Relaxed point defects in InGa3Sb4 (P-43m)

Each is one defect in a periodic cell, named by the atoms that it adds and removes. Nearby atoms may have rearranged, and its site needn't be the most stable one. Unless it was free, the lattice is the bulk crystal's, which may come from another functional.

V in place of one In atom (Ga18In5Sb24V, charge -3, atomic moments summing to 3.4 μB), relaxed in r2SCAN+rVV10:
48
Lattice="-6.2118 -6.2118 6.2118 -6.2118 6.2118 6.2118 -6.2118 0 -12.4236" pbc="T T T"
Sb -7.809 1.57 -7.868
Sb -10.819 -1.646 -7.803
Ga -9.337 3.105 -6.297
V -12.415 -6.196 -6.213
In -6.187 0.017 -6.242
Ga -9.339 -3.135 -6.147
Sb -10.891 -4.704 -4.689
Sb -7.8 -1.555 -4.604
Sb -10.827 1.626 -4.626
Ga -12.371 -3.148 -3.15
Ga -6.212 -3.067 -3.09
Ga -15.555 -0.089 -3.073
Ga -9.321 0.041 -3.11
Ga -3.076 0.045 -3.094
Ga -12.498 3.107 -3.13
Sb -7.818 -4.571 -1.581
Sb -10.832 -1.562 -1.61
Sb -4.562 -1.617 -1.603
Sb -14.073 1.589 -1.598
Sb -7.794 1.622 -1.604
Sb -10.82 4.593 -1.635
Ga -9.315 -3.031 -0.002
In -12.458 0.006 0.009
In -6.174 0.002 -0.021
Ga -9.317 3.121 -0.005
Sb -10.809 -4.572 1.579
Sb -14.068 -1.61 1.593
Sb -7.8 -1.56 1.606
Sb -10.841 1.625 1.597
Sb -4.563 1.585 1.591
Sb -7.812 4.593 1.625
Ga -12.425 -3.07 3.08
Ga -6.263 -3.148 3.148
Ga -3.079 -0.094 3.066
Ga -15.552 0.049 3.087
Ga -9.316 0.041 3.102
Ga -6.14 3.104 3.122
Sb -10.831 -1.562 4.596
Sb -7.809 1.622 4.62
Sb -7.741 -4.711 4.689
Sb -4.705 4.683 4.7
Ga -9.291 -3.137 6.141
In -12.439 0.016 6.235
In -6.212 -0.027 6.21
Ga -9.296 3.103 6.289
Sb -7.718 4.685 7.713
Sb -7.812 -1.647 7.8
Sb -10.823 1.575 7.864

V in place of one In atom (Ga18In5Sb24V, charge -1, atomic moments summing to 2.5 μB), relaxed in r2SCAN+rVV10:
48
Lattice="-6.2118 -6.2118 6.2118 -6.2118 6.2118 6.2118 -6.2118 0 -12.4236" pbc="T T T"
Ga -9.368 0.005 -9.265
Sb -7.811 1.617 -7.821
Ga -9.35 -3.138 -6.192
In -6.209 0.006 -6.216
Ga -9.32 3.145 -6.248
V -12.432 6.031 -6.197
Sb -10.921 -4.716 -4.736
Sb -7.832 -1.599 -4.622
Sb -10.82 1.638 -4.626
Ga -12.391 -3.153 -3.162
Ga -6.217 -3.09 -3.111
Ga -9.323 0.02 -3.117
Ga -3.067 0.037 -3.07
Ga -12.444 3.145 -3.125
Sb -7.823 -4.605 -1.62
Sb -10.82 -1.612 -1.63
Sb -4.604 -1.592 -1.611
Sb -17.008 -1.504 -1.616
Sb -14.029 1.624 -1.623
Sb -7.803 1.603 -1.599
Sb -10.809 4.623 -1.616
Ga -9.313 -3.091 -0.004
In -12.436 -0.004 -0.029
In -6.195 0.001 0.021
Ga -9.318 3.114 -0.004
Sb -10.804 -4.606 1.609
Sb -14.025 -1.595 1.607
Sb -7.808 -1.608 1.621
Sb -1.648 -1.524 1.629
Sb -10.83 1.601 1.592
Sb -4.603 1.63 1.618
Sb -7.825 4.622 1.607
Ga -12.414 -3.095 3.102
Ga -6.237 -3.15 3.147
Ga -15.562 0.037 3.061
Ga -9.311 0.018 3.108
Ga -6.189 3.153 3.122
Sb -10.796 -1.607 4.614
Sb -4.632 -1.618 4.632
Sb -7.812 1.637 4.617
Sb -7.695 -4.721 4.72
Ga -9.271 -3.146 6.181
In -12.423 -0.002 6.204
In -6.214 0.012 6.21
Ga -9.319 3.135 6.239
Sb -7.791 -1.619 7.79
Sb -10.824 1.608 7.814
Ga -9.274 -0.001 9.267

V in place of one In atom (Ga18In5Sb24V, charge +1, atomic moments summing to 1.2 μB), relaxed in r2SCAN+rVV10:
48
Lattice="-6.2118 -6.2118 6.2118 -6.2118 6.2118 6.2118 -6.2118 0 -12.4236" pbc="T T T"
Sb -7.815 1.62 -7.815
Ga -9.311 -3.118 -6.245
In -6.22 -0.011 -6.214
Ga -9.326 3.126 -6.21
Sb -10.886 -4.661 -4.683
Sb -13.924 4.679 -4.696
Sb -14.027 -1.6 -4.605
Sb -7.822 -1.626 -4.616
Sb -10.799 1.598 -4.615
Ga -12.428 -3.113 -3.118
Ga -9.298 -0.014 -3.104
Ga -3.098 -0.014 -3.107
Ga -12.387 3.119 -3.134
Ga -6.212 3.097 -3.111
Sb -7.813 -4.616 -1.631
Sb -10.801 -1.627 -1.621
Sb -4.616 -1.599 -1.606
Sb -14.006 1.618 -1.632
Sb -7.802 1.597 -1.601
Sb -10.812 4.617 -1.608
Ga -9.31 -3.132 -0.01
In -12.407 -0.005 -0.037
In -6.213 -0.007 0.018
Ga -9.313 3.104 -0.01
Sb -10.813 -4.612 1.608
Sb -14.005 -1.599 1.585
Sb -7.818 -1.628 1.604
Sb -10.818 1.596 1.585
Sb -4.615 1.622 1.614
Sb -7.813 4.622 1.585
Ga -6.19 -3.115 3.096
Ga -15.529 -0.018 3.082
Ga -9.327 -0.015 3.088
Ga -3.091 0.018 3.087
Ga -12.414 3.095 3.092
Ga -6.235 3.125 3.106
Sb -10.801 -1.625 4.6
Sb -4.588 -1.608 4.582
Sb -7.816 1.598 4.591
Sb -7.736 -4.658 4.664
Sb -4.7 4.685 4.675
V -6.207 -6.184 6.202
Ga -9.308 -3.116 6.224
In -12.403 -0.007 6.192
In -6.199 0.009 6.195
Ga -9.293 3.123 6.183
Sb -10.806 1.618 7.793
Ga -9.313 0.023 9.309

V in place of one In atom (Ga18In5Sb24V, atomic moments summing to 1.9 μB), relaxed in HSE06:
48
Lattice="-6.2118 -6.2118 6.2118 -6.2118 6.2118 6.2118 -6.2118 0 -12.4236" pbc="T T T"
Ga -9.306 0.002 -9.326
Sb -7.821 1.616 -7.814
Ga -9.326 -3.113 -6.221
In -6.215 -0.002 -6.218
Ga -9.333 3.125 -6.218
Sb -10.869 -4.655 -4.664
Sb -7.82 -1.612 -4.615
Sb -10.814 1.606 -4.611
Ga -12.426 -3.119 -3.124
Ga -9.314 -0.004 -3.109
Ga -3.096 0.007 -3.094
Ga -12.417 3.125 -3.129
Ga -6.212 3.102 -3.108
Sb -7.816 -4.612 -1.612
Sb -10.817 -1.616 -1.616
Sb -4.608 -1.603 -1.608
Sb -14.025 1.619 -1.623
Sb -7.811 1.597 -1.6
Sb -10.813 4.614 -1.612
Sb -17.084 -1.539 -1.549
Ga -9.317 -3.115 -0.004
In -12.428 -0.003 -0.022
In -6.203 -0.002 0.016
Ga -9.316 3.108 -0.003
Sb -1.556 -1.546 1.548
Sb -10.816 -4.613 1.605
Sb -14.025 -1.603 1.601
Sb -7.814 -1.616 1.608
Sb -10.819 1.596 1.594
Sb -4.606 1.621 1.617
Sb -7.818 4.616 1.605
Ga -6.208 -3.118 3.116
Ga -15.537 0.007 3.088
Ga -9.318 -0.004 3.103
Ga -12.422 3.102 3.1
Ga -6.214 3.128 3.122
Sb -10.811 -1.614 4.608
Sb -4.601 -1.599 4.599
Sb -7.816 1.607 4.603
Sb -7.763 -4.656 4.659
V -6.215 -6.202 6.215
Ga -9.304 -3.113 6.213
In -12.416 -0.003 6.208
In -6.21 0.003 6.208
Ga -9.301 3.122 6.21
Sb -7.82 -1.596 7.819
Sb -10.813 1.614 7.808
Ga -9.328 0.004 9.321

V in place of one In atom (Ga18In5Sb24V, charge -1, atomic moments summing to 2.5 μB), relaxed in HSE06:
48
Lattice="-6.2118 -6.2118 6.2118 -6.2118 6.2118 6.2118 -6.2118 0 -12.4236" pbc="T T T"
Ga -9.366 0.007 -9.266
Sb -7.807 1.615 -7.82
Ga -9.32 3.141 -6.253
Ga -9.35 -3.137 -6.192
In -6.206 0.001 -6.22
Sb -10.907 -4.701 -4.719
Sb -7.827 -1.602 -4.623
Sb -10.821 1.643 -4.62
Ga -12.388 -3.148 -3.157
Ga -6.215 -3.092 -3.109
Ga -9.322 0.019 -3.12
Ga -3.071 0.044 -3.075
Ga -12.455 3.141 -3.119
Sb -7.816 -4.605 -1.612
Sb -10.82 -1.607 -1.626
Sb -4.597 -1.594 -1.615
Sb -16.994 -1.519 -1.631
Sb -14.027 1.614 -1.613
Sb -7.807 1.607 -1.602
Sb -10.808 4.619 -1.622
Ga -9.314 -3.092 -0.004
In -12.432 -0.007 -0.017
In -6.199 -0.003 0.011
Ga -9.317 3.118 -0.004
Sb -10.81 -4.603 1.604
Sb -14.035 -1.597 1.608
Sb -7.809 -1.606 1.619
Sb -1.659 -1.538 1.642
Sb -10.825 1.605 1.594
Sb -4.605 1.618 1.608
Sb -7.824 4.616 1.613
Ga -12.417 -3.094 3.1
Ga -6.24 -3.147 3.144
Ga -15.559 0.045 3.067
Ga -9.311 0.019 3.113
Ga -6.178 3.148 3.116
Sb -10.8 -1.609 4.613
Sb -4.632 -1.614 4.629
Sb -7.81 1.643 4.611
Sb -7.715 -4.703 4.704
Ga -9.274 -3.143 6.182
In -12.424 -0.007 6.209
In -6.213 0.017 6.21
Ga -9.32 3.132 6.242
V -6.221 6.033 6.222
Sb -7.79 -1.615 7.792
Sb -10.827 1.606 7.813
Ga -9.274 0.002 9.266

V in place of one In atom (Ga18In5Sb24V, charge +2), relaxed in HSE06:
48
Lattice="-6.2118 -6.2118 6.2118 -6.2118 6.2118 6.2118 -6.2118 0 -12.4236" pbc="T T T"
Ga -9.309 0.057 -9.315
Sb -7.828 1.634 -7.791
Ga -9.311 -3.103 -6.26
V -12.425 -6.193 -6.208
In -6.228 -0.007 -6.193
Ga -9.329 3.131 -6.16
Sb -10.909 -4.693 -4.699
Sb -7.832 -1.635 -4.606
Sb -10.806 1.588 -4.609
Ga -12.467 -3.107 -3.112
Ga -9.302 -0.015 -3.101
Ga -3.12 -0.036 -3.103
Ga -12.351 3.124 -3.122
Ga -6.218 3.089 -3.101
Sb -7.823 -4.612 -1.628
Sb -10.8 -1.642 -1.63
Sb -4.637 -1.596 -1.6
Sb -14.012 1.636 -1.639
Sb -7.813 1.591 -1.596
Sb -10.814 4.629 -1.591
Ga -9.318 -3.138 -0.002
In -12.401 -0.002 -0.049
In -6.228 -0.006 0.04
Ga -9.315 3.097 -0.004
Sb -1.499 -1.492 1.498
Sb -10.813 -4.612 1.621
Sb -13.993 -1.59 1.592
Sb -7.83 -1.643 1.624
Sb -10.814 1.592 1.591
Sb -4.625 1.637 1.633
Sb -7.82 4.634 1.584
Ga -6.168 -3.11 3.105
Ga -15.517 -0.037 3.097
Ga -9.331 -0.017 3.095
Ga -12.419 3.086 3.092
Ga -6.283 3.127 3.109
Sb -10.8 -1.638 4.599
Sb -4.586 -1.593 4.585
Sb -7.823 1.588 4.601
Sb -7.726 -4.697 4.701
In -12.402 -0.006 6.183
In -6.205 0.007 6.204
Ga -9.301 3.126 6.154
Ga -9.32 -3.102 6.256
Sb -7.829 -1.584 7.829
Sb -10.806 1.63 7.789
Ga -9.32 0.057 9.306
Sb -10.931 -1.486 10.926

V in place of one In atom (Ga18In5Sb24V, charge -2, atomic moments summing to 3 μB), relaxed in HSE06:
48
Lattice="-6.2118 -6.2118 6.2118 -6.2118 6.2118 6.2118 -6.2118 0 -12.4236" pbc="T T T"
Sb -7.757 -1.527 -10.846
Ga -9.319 -0.057 -9.314
Sb -10.831 -1.64 -7.797
Sb -7.83 1.603 -7.841
Ga -9.343 3.144 -6.271
Ga -9.352 -3.16 -6.162
In -12.42 -0.009 -6.214
In -6.216 0.005 -6.248
Sb -10.869 -4.742 -4.678
Sb -7.813 -1.594 -4.619
Sb -10.824 1.637 -4.621
Ga -12.376 -3.174 -3.164
Ga -6.21 -3.082 -3.095
Ga -15.525 -0.063 -3.099
Ga -9.324 0.02 -3.128
Ga -3.105 0.038 -3.123
Ga -12.477 3.118 -3.115
Sb -7.8 -4.589 -1.578
Sb -10.826 -1.599 -1.629
Sb -4.58 -1.598 -1.607
Sb -14.044 1.588 -1.6
Sb -7.808 1.61 -1.613
Sb -10.81 4.6 -1.623
Sb -17.089 -1.496 -1.535
Ga -9.312 -3.061 -0.004
In -12.437 -0.013 -0.004
In -6.188 0.014 -0.005
V -0.056 0.002 -0.019
Ga -9.316 3.115 -0.002
Sb -10.831 -4.592 1.567
Sb -14.046 -1.606 1.61
Sb -7.805 -1.572 1.605
Sb -10.829 1.608 1.602
Sb -4.583 1.604 1.61
Sb -7.813 4.603 1.616
Ga -12.419 -3.089 3.091
Ga -6.248 -3.143 3.126
Ga -15.529 0.042 3.106
Ga -9.31 0.028 3.118
Ga -6.15 3.141 3.134
Sb -7.781 -4.684 4.622
Sb -10.818 -1.588 4.612
Sb -7.803 1.636 4.618
Ga -9.283 -3.143 6.161
In -12.412 0.012 6.238
Ga -9.285 3.142 6.269
Sb -7.795 -1.638 7.796
Sb -10.794 1.601 7.839

V in place of one In atom (Ga18In5Sb24V, charge -4, atomic moments summing to 3.1 μB), relaxed in HSE06:
48
Lattice="-6.2118 -6.2118 6.2118 -6.2118 6.2118 6.2118 -6.2118 0 -12.4236" pbc="T T T"
Sb -7.716 -1.501 -10.903
Sb -7.796 1.541 -7.869
Sb -10.819 -1.642 -7.802
Ga -9.347 3.11 -6.338
V -12.418 -6.179 -6.21
In -12.42 -0.032 -6.209
In -6.165 0.024 -6.236
Ga -9.338 -3.135 -6.144
Sb -10.871 -4.71 -4.678
Sb -7.796 -1.541 -4.608
Sb -10.826 1.635 -4.63
Ga -12.371 -3.162 -3.153
Ga -6.212 -3.051 -3.091
Ga -3.078 0.038 -3.099
Ga -9.334 0.053 -3.112
Ga -12.505 3.108 -3.128
Sb -7.817 -4.537 -1.581
Sb -10.835 -1.567 -1.61
Sb -4.545 -1.637 -1.603
Sb -14.068 1.568 -1.589
Sb -7.795 1.615 -1.598
Sb -10.82 4.583 -1.635
Ga -9.309 -3.015 0.002
In -12.465 -0.018 0.031
In -6.168 -0.019 -0.028
Ga -9.321 3.112 -0.009
Sb -10.805 -4.55 1.584
Sb -14.086 -1.644 1.6
Sb -7.801 -1.557 1.618
Sb -10.852 1.641 1.597
Sb -4.565 1.574 1.58
Sb -7.813 4.581 1.618
Ga -6.253 -3.154 3.144
Ga -12.43 -3.077 3.085
Ga -3.08 -0.093 3.068
Ga -15.536 0.042 3.097
Ga -9.319 0.064 3.102
Ga -6.14 3.1 3.119
Sb -10.841 -1.554 4.596
Sb -7.808 1.619 4.624
Sb -7.749 -4.702 4.676
Ga -9.292 -3.127 6.134
In -12.458 0.025 6.228
Ga -9.279 3.099 6.314
Sb -7.809 -1.646 7.802
Sb -10.829 1.552 7.859
Ga -9.344 -0.093 9.344
Sb -10.936 -1.499 10.89

V in place of one In atom (Ga18In5Sb24V, charge -3, atomic moments summing to 3.4 μB), relaxed in HSE06:
48
Lattice="-6.2118 -6.2118 6.2118 -6.2118 6.2118 6.2118 -6.2118 0 -12.4236" pbc="T T T"
Sb -7.799 1.569 -7.87
Sb -10.818 -1.64 -7.811
Ga -9.338 3.101 -6.304
V -12.411 -6.196 -6.216
In -6.182 0.015 -6.244
Ga -9.344 -3.128 -6.147
Sb -10.886 -4.693 -4.686
Sb -7.795 -1.556 -4.602
Sb -10.826 1.628 -4.622
Ga -12.369 -3.143 -3.153
Ga -6.205 -3.065 -3.087
Ga -15.564 -0.088 -3.069
Ga -9.323 0.037 -3.111
Ga -3.071 0.049 -3.086
Ga -12.505 3.106 -3.132
Sb -7.818 -4.57 -1.586
Sb -10.83 -1.565 -1.605
Sb -4.555 -1.618 -1.6
Sb -14.079 1.587 -1.594
Sb -7.799 1.619 -1.608
Sb -10.819 4.59 -1.643
Ga -9.314 -3.036 0
In -12.46 0.005 0.01
In -6.173 0.002 -0.023
Ga -9.317 3.124 -0.005
Sb -10.81 -4.573 1.583
Sb -14.074 -1.616 1.592
Sb -7.8 -1.56 1.604
Sb -10.837 1.625 1.6
Sb -4.557 1.582 1.584
Sb -7.814 4.59 1.633
Ga -12.43 -3.07 3.08
Ga -6.266 -3.146 3.15
Ga -3.07 -0.089 3.062
Ga -9.317 0.038 3.104
Ga -15.555 0.05 3.08
Ga -6.136 3.098 3.12
Sb -10.839 -1.561 4.598
Sb -7.811 1.622 4.617
Sb -7.744 -4.697 4.69
Sb -4.703 4.671 4.694
Ga -9.288 -3.128 6.141
In -12.446 0.017 6.239
In -6.211 -0.029 6.209
Ga -9.295 3.099 6.296
Sb -7.722 4.68 7.714
Sb -7.813 -1.641 7.805
Sb -10.831 1.573 7.866

V in place of one In atom (Ga18In5Sb24V, charge +1, atomic moments summing to 1.3 μB), relaxed in HSE06:
48
Lattice="-6.2118 -6.2118 6.2118 -6.2118 6.2118 6.2118 -6.2118 0 -12.4236" pbc="T T T"
Ga -9.3 0.029 -9.328
Sb -7.817 1.626 -7.81
Ga -9.311 -3.108 -6.249
In -6.218 -0.006 -6.212
Ga -9.327 3.12 -6.197
Sb -10.867 -4.663 -4.674
Sb -7.82 -1.625 -4.616
Sb -10.805 1.591 -4.616
Ga -12.44 -3.111 -3.124
Ga -9.303 -0.013 -3.113
Ga -3.103 -0.018 -3.111
Ga -12.383 3.12 -3.136
Ga -6.21 3.093 -3.111
Sb -7.816 -4.616 -1.628
Sb -10.802 -1.629 -1.629
Sb -4.615 -1.6 -1.612
Sb -14.015 1.625 -1.638
Sb -7.808 1.592 -1.607
Sb -10.812 4.616 -1.607
Ga -9.312 -3.129 -0.011
In -12.409 -0.003 -0.04
In -6.209 -0.003 0.018
Ga -9.311 3.101 -0.012
Sb -10.812 -4.614 1.604
Sb -14.004 -1.602 1.587
Sb -7.817 -1.63 1.606
Sb -10.811 1.594 1.587
Sb -4.605 1.628 1.617
Sb -7.812 4.621 1.586
Ga -6.183 -3.112 3.103
Ga -15.52 -0.026 3.087
Ga -9.319 -0.013 3.092
Ga -12.416 3.092 3.091
Ga -6.24 3.126 3.11
Sb -10.802 -1.626 4.596
Sb -4.586 -1.596 4.583
Sb -7.811 1.589 4.592
Sb -7.749 -4.666 4.662
V -6.209 -6.203 6.209
Ga -9.305 -3.106 6.226
In -12.404 -0.003 6.189
In -6.199 0.001 6.2
Ga -9.294 3.118 6.168
Sb -7.751 4.671 7.74
Sb -7.82 -1.588 7.817
Sb -10.803 1.624 7.793
Ga -9.319 0.03 9.305
Sb -10.881 -1.532 10.882
